Relaxed surfaces of V3S (I-42m)

Miller indices refer to the conventional cell with roughly a = 9.5 Å, c = 4.6 Å. A slab's termination, or an adsorbate's site, needn't be the most stable one. Unless it was free, the lattice is the bulk crystal's, which may come from another functional.

A (101) slab (12 S and 36 V atoms), relaxed in r2SCAN with the first 19 atoms held:
48
Lattice="7.0203 0 0 0.7285 6.9824 0 0 0 26.6235" pbc="T T F"
V 2.869 6.379 11.192
S 4.479 1.356 11.356
S 1.813 4.314 11.356
V 6.67 3.478 11.519
V 4.041 3.641 11.935
V 5.489 6.102 12.051
S 1.085 0.977 12.53
V 0.768 5.862 12.796
V 5.942 1.56 13.151
V 3.312 1.185 13.394
V 1.523 3.171 13.394
V 3.395 5.591 13.636
V 5.945 4.201 13.991
S 3.75 3.379 14.257
V 5.945 6.513 14.736
V 0.794 0.716 14.852
V 1.412 5.066 15.268
S 3.022 0.043 15.431
S 0.356 3.001 15.431
S 6.046 2.678 7.256
S 3.692 5.921 7.469
V 1.219 5.481 7.551
V 5.769 4.865 7.945
V 6.175 0.506 8.104
S 2.705 2.296 8.428
V 1.515 0.26 8.847
V 0.516 3.097 9.105
V 2.931 4.527 9.275
V 4.894 2.5 9.367
V 4.87 6.929 9.467
V 7.406 5.583 9.951
S 5.202 4.699 10.19
V 6.67 0.876 10.672
V 2.248 2.039 10.749
V 5.219 2.144 15.677
V 2.583 2.338 16.03
V 4.017 4.796 16.121
S 7.277 6.786 16.646
V 6.305 4.571 16.779
V 4.343 0.214 17.35
V 2.477 6.719 17.347
V 7.1 1.942 17.547
V 1.783 4.143 17.676
V 4.521 2.976 18.033
S 2.451 1.802 18.343
V 4.34 5.25 18.61
V 7.087 5.862 18.928
V 6.614 4.092 19.282

A (301) slab (20 S and 60 V atoms), relaxed in r2SCAN with the first 26 atoms held:
80
Lattice="9.399 0 0 4.6995 8.2532 0 0 0 27.5004" pbc="T T F"
V 7.518 7.542 11.535
S 9.399 0.317 12.114
V 1.881 1.681 12.052
V 10.258 7.04 12.431
V 10.258 4.114 12.494
S 6.69 5.577 12.462
S 12.108 5.577 12.462
S 4.7 2.585 12.811
V 6.581 1.22 12.873
V 7.518 3.613 13.39
V 4.7 4.816 13.561
V 3.841 0.557 13.657
V 8.54 6.062 13.843
V 6.036 7.436 13.75
V 12.762 7.436 13.75
V 9.399 1.803 13.939
V 2.818 3.007 14.11
V 11.28 5.4 14.628
S 9.399 4.035 14.689
S 1.991 1.042 15.038
S 7.408 1.042 15.038
V 5.558 2.505 15.006
V 10.258 7.833 15.069
V 6.581 4.938 15.448
S 4.7 6.303 15.387
V 7.518 7.331 15.966
S 11.533 6.396 7.326
S 7.428 6.108 7.375
S 9.677 3.476 7.529
V 5.832 7.863 7.517
V 1.844 1.792 7.805
V 2.519 4.34 8.441
V 9.462 5.713 8.43
V 8.734 1.459 8.529
V 7.994 8.099 8.655
V 10.737 8.125 8.705
V 13.326 6.909 8.784
V 4.585 2.401 8.852
V 7.675 3.899 8.883
S 4.698 4.722 9.272
S 6.719 1.911 9.642
V 6.619 6.08 9.625
S 2.685 1.831 9.922
V 10.2 3.312 9.885
V 0.839 0.392 9.953
S 9.407 7.119 10.275
V 11.26 5.74 10.354
V 12.193 8.204 10.729
V 4.712 1.116 10.959
V 3.387 3.746 11.138
V 6.049 3.696 11.092
V 8.565 5.071 11.088
V 8.486 2.343 11.254
V 4.674 6.288 11.325
V 9.379 0.363 16.234
V 8.036 2.872 16.295
V 10.839 2.947 16.252
V 3.838 4.296 16.3
V 3.851 1.497 16.459
V 9.395 5.386 16.636
V 12.12 6.648 16.712
V 6.567 0.919 17.207
S 9.474 7.666 17.217
V 5.526 6.335 17.533
V 5.603 3.391 17.638
S 11.292 4.715 18.013
S 7.868 4.339 18.139
V 1.731 0.605 18.242
V 9.703 2.804 18.23
V 3.171 2.841 18.459
V 7.832 6.768 18.601
V 13.206 8.079 18.567
V 10.999 7.001 18.817
V 4.609 0.976 18.979
V 7.197 2.116 19.072
V 4 5.396 19.068
V 6.306 5.05 19.648
S 9.582 1.326 20.048
S 4.99 3.091 20.006
V 5.671 7.327 20.063

A (211) slab (16 S and 48 V atoms), relaxed in r2SCAN with the first 22 atoms held:
64
Lattice="7.0203 0 0 -2.1856 9.2425 0 0 0 26.6808" pbc="T T F"
S 1.085 3.294 11.246
V 3.312 4.153 11.47
V 0.803 0.98 11.609
V 2.584 7 11.696
V 5.91 3.141 12.096
V 3.423 1.607 12.257
V 0.794 5.218 12.572
V 5.185 5.662 12.624
V 0.066 8.065 12.798
S 2.293 8.924 13.021
V 4.456 8.102 13.243
S 3.022 5.412 13.438
V 1.44 2.798 13.49
V 5.91 1.394 13.784
S 1.085 0.539 13.908
V 4.067 3.412 14.125
S -0.372 6.27 14.325
V 1.855 7.129 14.549
V -0.654 3.956 14.688
V 3.312 0.733 14.775
V 4.453 6.116 15.175
V 1.966 4.583 15.336
S 3.686 8.403 7.215
S 2.119 3.841 7.546
V 2.621 6.103 7.685
S 2.448 0.382 8.007
V -0.165 4.692 7.991
V 5.035 6.674 8.154
V 4.731 0.926 8.444
V 0.134 7.266 8.635
V 4.202 4.035 8.655
V 0.298 0.202 8.922
V 2.754 7.884 9.341
V 2.155 2.266 9.441
V -0.423 2.513 9.576
V 1.564 5.035 9.602
S 3.799 5.912 10.005
V -1.026 5.082 10.188
S 4.385 2.364 10.299
V 0.707 9.161 10.366
V -1.794 7.686 10.689
S 0.401 6.821 10.871
V 5.542 0.44 11.051
V -0.737 8.224 15.714
V 0.847 1.829 15.838
V 3.749 8.672 15.789
V 5.175 1.867 16.132
S 3.026 2.662 16.161
V -0.086 5.682 16.546
S 1.522 8.298 16.528
V 4.468 4.443 16.822
S -0.409 3.309 17.186
V 2.627 6.349 17.249
V 2.676 0.808 17.604
V -0.128 0.839 17.807
V 5.009 7.105 17.769
V 1.861 3.712 17.856
V 4.455 2.567 18.34
V 2.868 9.033 18.266
V 0.439 7.39 18.365
V -0.68 4.916 18.754
V 3.822 5.264 19.097
S -0.919 8.971 19.268
S 1.522 5.505 19.413

A (411) slab (24 S and 72 V atoms), relaxed in r2SCAN with the first 34 atoms held:
96
Lattice="9.4974 0 0 1.4197 10.3336 0 0 0 26.4162" pbc="T T F"
S 1.695 6.842 10.994
V 9.298 10.246 11.351
V 5.244 0.339 11.709
S 9.222 3.491 11.856
V 2.189 8.975 11.87
V 7.036 2.628 12.046
V 5.427 4.764 11.952
V 3.812 6.828 11.955
V 2.701 0.826 12.118
S 3.31 3.82 12.132
V 9.253 7.504 12.153
V 6.315 7.681 12.302
V 9.578 1.241 12.467
V 1.371 5.076 12.583
V 7.93 5.254 12.732
S 4.376 8.938 12.754
S 7.961 9.266 13.029
V 4.647 2.336 13.387
V 2.013 2.763 13.745
V 7.036 1.065 13.906
S 5.991 5.915 13.892
V 2.196 7.188 13.988
V 10.078 9.252 13.991
V 3.805 5.051 14.081
V 8.967 3.249 14.154
S 9.577 6.243 14.167
V 6.022 9.927 14.189
V 3.084 10.105 14.338
V 6.347 3.665 14.503
V 7.638 7.5 14.618
S 9.222 1.028 14.789
V 4.699 7.677 14.768
S 3.31 1.356 15.065
V 1.416 4.76 15.423
S 1.303 3.654 6.981
V 6.476 5.384 7.453
V 3.915 6.221 7.791
S 7.911 8.88 7.843
S 1.75 9.615 7.899
V 8.658 4.022 8.035
V 4.075 9.939 7.973
V 5.621 8.181 8.07
V 6.566 2.659 8.182
V 0.873 1.697 8.257
V 3.145 2.975 8.307
V 1.395 5.571 8.454
V 7.94 6.594 8.489
V 7.807 0.299 8.572
V 5.007 0.287 8.7
S 4.922 4.345 8.825
V 3.03 7.81 9.225
V 9.937 8.29 9.535
S 2.951 1.103 9.731
V 5.443 6.556 9.838
V 8.716 2.289 9.934
V 6.974 4.345 9.966
V 0.816 0.123 10.098
S 6.538 1.425 10.143
V 3.064 5.075 10.106
V 9.562 5.196 10.234
V 7.425 8.741 10.176
V 4.576 2.63 10.508
V 4.754 9.138 10.452
V 1.645 2.881 10.622
S 7.589 6.462 10.778
V 5.449 1.334 15.908
V 3.793 3.538 15.871
V 8.33 5.202 15.889
S 2.821 8.298 15.909
V 5.721 5.637 16.14
V 10.092 7.504 16.128
S 6.329 8.556 16.242
V 1.358 2.059 16.342
V 8.453 9.774 16.26
V 8.001 2.226 16.455
V 3.092 6.076 16.527
V 1.526 10.056 16.615
V 4.466 9.9 16.666
S 5.927 3.354 16.857
S 9.613 3.764 17.382
V 7.746 7.176 17.465
V 3.852 1.842 17.692
V 4.898 7.316 17.734
V 2.336 4.059 17.935
V 10.174 6.042 17.926
V 7.519 4.475 18.034
V 2.372 8.354 18.177
V 6.791 9.799 18.162
S 1.694 0.501 18.345
V 4.725 4.638 18.308
V 6.321 1.598 18.424
V 8.815 0.57 18.516
V 9.341 8.753 18.469
S 2.935 6.179 18.926
S 6.409 6.194 19.201
S 8.328 10.295 19.96

A (101) slab (24 S and 72 V atoms), relaxed in r2SCAN with the first 40 atoms held:
96
Lattice="9.399 0 0 0 10.4307 0 0 0 26.7871" pbc="T T F"
V 2.818 4.03 11.192
V 7.518 9.245 11.192
S 2.709 0.981 11.356
S 6.69 0.981 11.356
S 1.991 6.196 11.356
S 7.408 6.196 11.356
V 7.518 3.147 11.519
V 2.818 8.362 11.519
V 0 4.992 11.935
V 4.7 10.207 11.935
V 0.859 2.268 12.051
V 5.558 7.484 12.051
S 4.7 3.755 12.53
S 0 8.971 12.53
V 8.54 0.72 12.796
V 3.841 5.936 12.796
V 6.581 4.972 13.151
V 1.881 10.188 13.151
V 3.363 1.961 13.394
V 6.036 1.961 13.394
V 1.337 7.177 13.394
V 8.062 7.177 13.394
V 1.881 4.166 13.636
V 6.581 9.381 13.636
V 8.54 3.202 13.991
V 3.841 8.418 13.991
S 4.7 0.167 14.257
S 0 5.383 14.257
V 0.859 1.654 14.736
V 5.558 6.87 14.736
V 4.7 4.146 14.852
V 0 9.362 14.852
V 7.518 0.776 15.268
V 2.818 5.991 15.268
S 2.709 2.942 15.431
S 6.69 2.942 15.431
S 1.991 8.157 15.431
S 7.408 8.157 15.431
V 7.518 5.108 15.595
V 2.818 10.324 15.595
S 2.544 9.274 7.214
S 6.605 8.975 7.439
V 7.688 0.72 7.568
V 3 6.426 7.588
V 4.45 8.147 8.011
V 0.896 0.288 8.117
V 8.707 2.955 8.128
V 5.508 5.477 8.151
S 4.338 1.748 8.458
S 9.141 6.856 8.463
V 3.823 4.062 8.752
V 8.551 9.17 8.838
V 6.48 2.867 8.904
V 1.813 8.059 9.13
V 6.059 0.058 9.248
V 1.461 5.282 9.271
V 8.001 5.033 9.425
V 6.652 7.381 9.427
V 3.244 10.255 9.356
V 1.96 2.147 9.457
V 8.54 1.253 9.918
V 3.882 6.459 9.985
S 0.207 3.461 10.192
S 4.77 8.639 10.223
V 5.607 4.875 10.654
V 0.88 10.122 10.682
V 4.699 2.171 10.753
V 9.391 7.405 10.775
V 4.691 1.733 16.013
V 0 6.967 16.034
V 0.907 4.263 16.133
V 5.58 9.446 16.105
S 0.071 0.499 16.564
S 4.906 5.677 16.595
V 8.582 2.679 16.802
V 3.84 7.885 16.869
V 6.66 6.991 17.33
V 1.952 1.757 17.36
V 3.302 4.105 17.362
V 7.944 9.314 17.431
V 6.161 3.856 17.516
V 1.359 9.08 17.539
V 6.512 1.079 17.657
V 1.78 6.271 17.883
V 3.851 10.398 17.949
V 8.523 5.076 18.035
S 4.442 2.282 18.324
S 9.038 7.39 18.329
V 0.808 3.661 18.637
V 4.008 6.183 18.659
V 5.596 8.85 18.67
V 9.15 0.991 18.776
V 7.7 2.712 19.199
V 2.988 8.418 19.219
S 1.906 0.163 19.348
S 7.244 10.295 19.573

A (310) slab (16 S and 48 V atoms), relaxed in r2SCAN with the first 27 atoms held:
64
Lattice="4.5231 0 0 2.2615 14.8611 0 0 0 27.7534" pbc="T T F"
V 4.523 3.19 11.534
V 3.446 0.543 11.557
V 5.61 12.482 11.66
V 3.348 11.296 12.253
V 4.523 5.726 12.379
V 3.446 8.374 12.356
S 2.262 6.347 12.586
V 1.175 1.19 12.85
V 5.6 10.003 12.899
S 4.523 14.005 13.04
V 2.262 4.036 13.224
V 2.262 13.798 13.661
S 4.523 3.829 13.845
V 3.436 1.782 14.035
V 5.6 7.83 13.986
S 2.262 11.486 14.299
V 3.446 9.46 14.529
V 4.523 12.107 14.506
V 3.348 6.537 14.632
V 1.087 5.352 15.225
V 1.185 2.429 15.328
V 4.523 14.643 15.351
S 4.523 0.403 15.558
V 5.698 10.106 15.822
V 3.338 4.059 15.872
S 2.262 8.06 16.012
V 2.262 12.952 16.197
S 1.664 1.623 7.504
V 3.952 0.975 7.63
V 3.587 14.148 8.266
V 0.767 3.34 9.043
S 4.582 12.198 9.195
V 3.251 2.201 9.347
V 5.79 14.226 9.453
V 2.338 11.723 9.641
V 1.061 1.017 9.956
S 4.677 5.45 9.962
V 3.457 7.445 10.2
V 4.572 10.126 10.358
S 2.329 9.585 10.588
V 2.383 4.866 10.702
V 3.396 13.699 10.999
V 5.632 7.692 11.1
S 2.26 2.577 11.368
V 4.519 7.843 16.688
S 4.514 12.634 16.795
V 3.357 1.892 16.976
V 3.395 10.555 17.056
V 2.286 6.136 17.335
S 4.553 5.599 17.412
V 1.072 0.657 17.617
V 1.151 3.533 17.566
V 2.124 8.804 18.225
V 5.599 14.209 18.176
V 5.64 11.253 18.386
V 3.258 4.009 18.48
S 4.397 9.099 18.756
V 3.382 12.911 18.883
S 4.566 2.307 19.275
V 2.26 1.723 19.423
V 3.274 10.872 19.797
V 4.476 0.129 20.068
V 5.651 12.446 20.278
S 4.5 14.479 20.438

A (210) slab (20 S and 60 V atoms), relaxed in r2SCAN with the first 32 atoms held:
80
Lattice="4.5231 0 0 0 21.0168 0 0 0 25.9746" pbc="T T F"
S 2.262 19.805 11.207
V 1.175 0.841 11.308
V 3.338 13.56 11.27
V 0 5.399 11.483
V 1.087 12.188 11.727
S 2.262 5.984 11.776
V 3.446 8.023 11.835
V 0 19.513 11.792
V 1.185 15.096 12.038
V 2.262 3.606 12.081
V 3.348 10.931 12.146
S 0 17.135 12.097
V 2.262 17.72 12.39
V 3.436 1.26 12.565
V 1.077 9.559 12.603
S 0 3.313 12.666
S 0 13.5 13.308
V 1.077 7.254 13.371
V 3.436 15.553 13.409
V 2.262 20.111 13.585
V 3.348 5.883 13.829
V 1.185 1.718 13.937
V 2.262 13.208 13.893
S 0 20.696 13.878
V 3.446 8.791 14.14
V 1.087 4.626 14.248
S 2.262 10.829 14.199
V 0 18.317 14.183
V 0 11.415 14.491
V 3.338 3.254 14.705
V 1.175 15.972 14.667
S 2.262 18.025 14.768
S 2.263 18.545 7.324
V 4.498 17.995 7.633
V 3.398 20.547 7.829
V 2.264 16.332 8.083
S 0.044 15.735 8.17
V 0.991 1.012 8.555
V 3.277 13.92 8.741
S 4.369 5.029 8.996
V 1.133 19.879 9.095
S 0.126 12.175 9.449
V 3.555 7.14 9.643
V 2.359 11.663 9.617
V 3.366 18.495 9.617
V 1.163 14.277 9.677
V 2.115 4.791 9.796
S 2.558 9.306 9.795
V 3.44 0.404 9.903
S 2.217 2.445 9.929
V 1.088 17.144 10.026
V 0.225 9.925 10.122
V 4.455 3.021 10.304
V 3.37 15.848 10.481
V 1.168 7.65 10.597
V 3.353 0.968 15.482
V 1.108 9.288 15.488
S 2.295 7.315 15.66
V 4.509 13.735 15.728
V 0.026 6.81 15.844
V 1.089 20.677 15.939
S 2.242 14.35 15.965
V 3.437 16.418 16.011
V 1.149 2.508 16.319
V 2.402 11.975 16.295
V 2.303 5.103 16.388
V 3.354 19.322 16.354
V 3.433 9.278 16.461
S 0.069 4.607 16.604
S 0.177 11.164 16.911
V 1.095 17.972 16.888
V 3.251 2.817 17.242
V 1.037 15.658 17.497
S 0.047 1.018 17.813
V 2.258 0.405 17.898
V 0.859 13.241 17.868
V 3.267 14.542 18.022
V 3.525 17.13 18.199
V 0.035 19.764 18.329
S 2.327 19.157 18.652
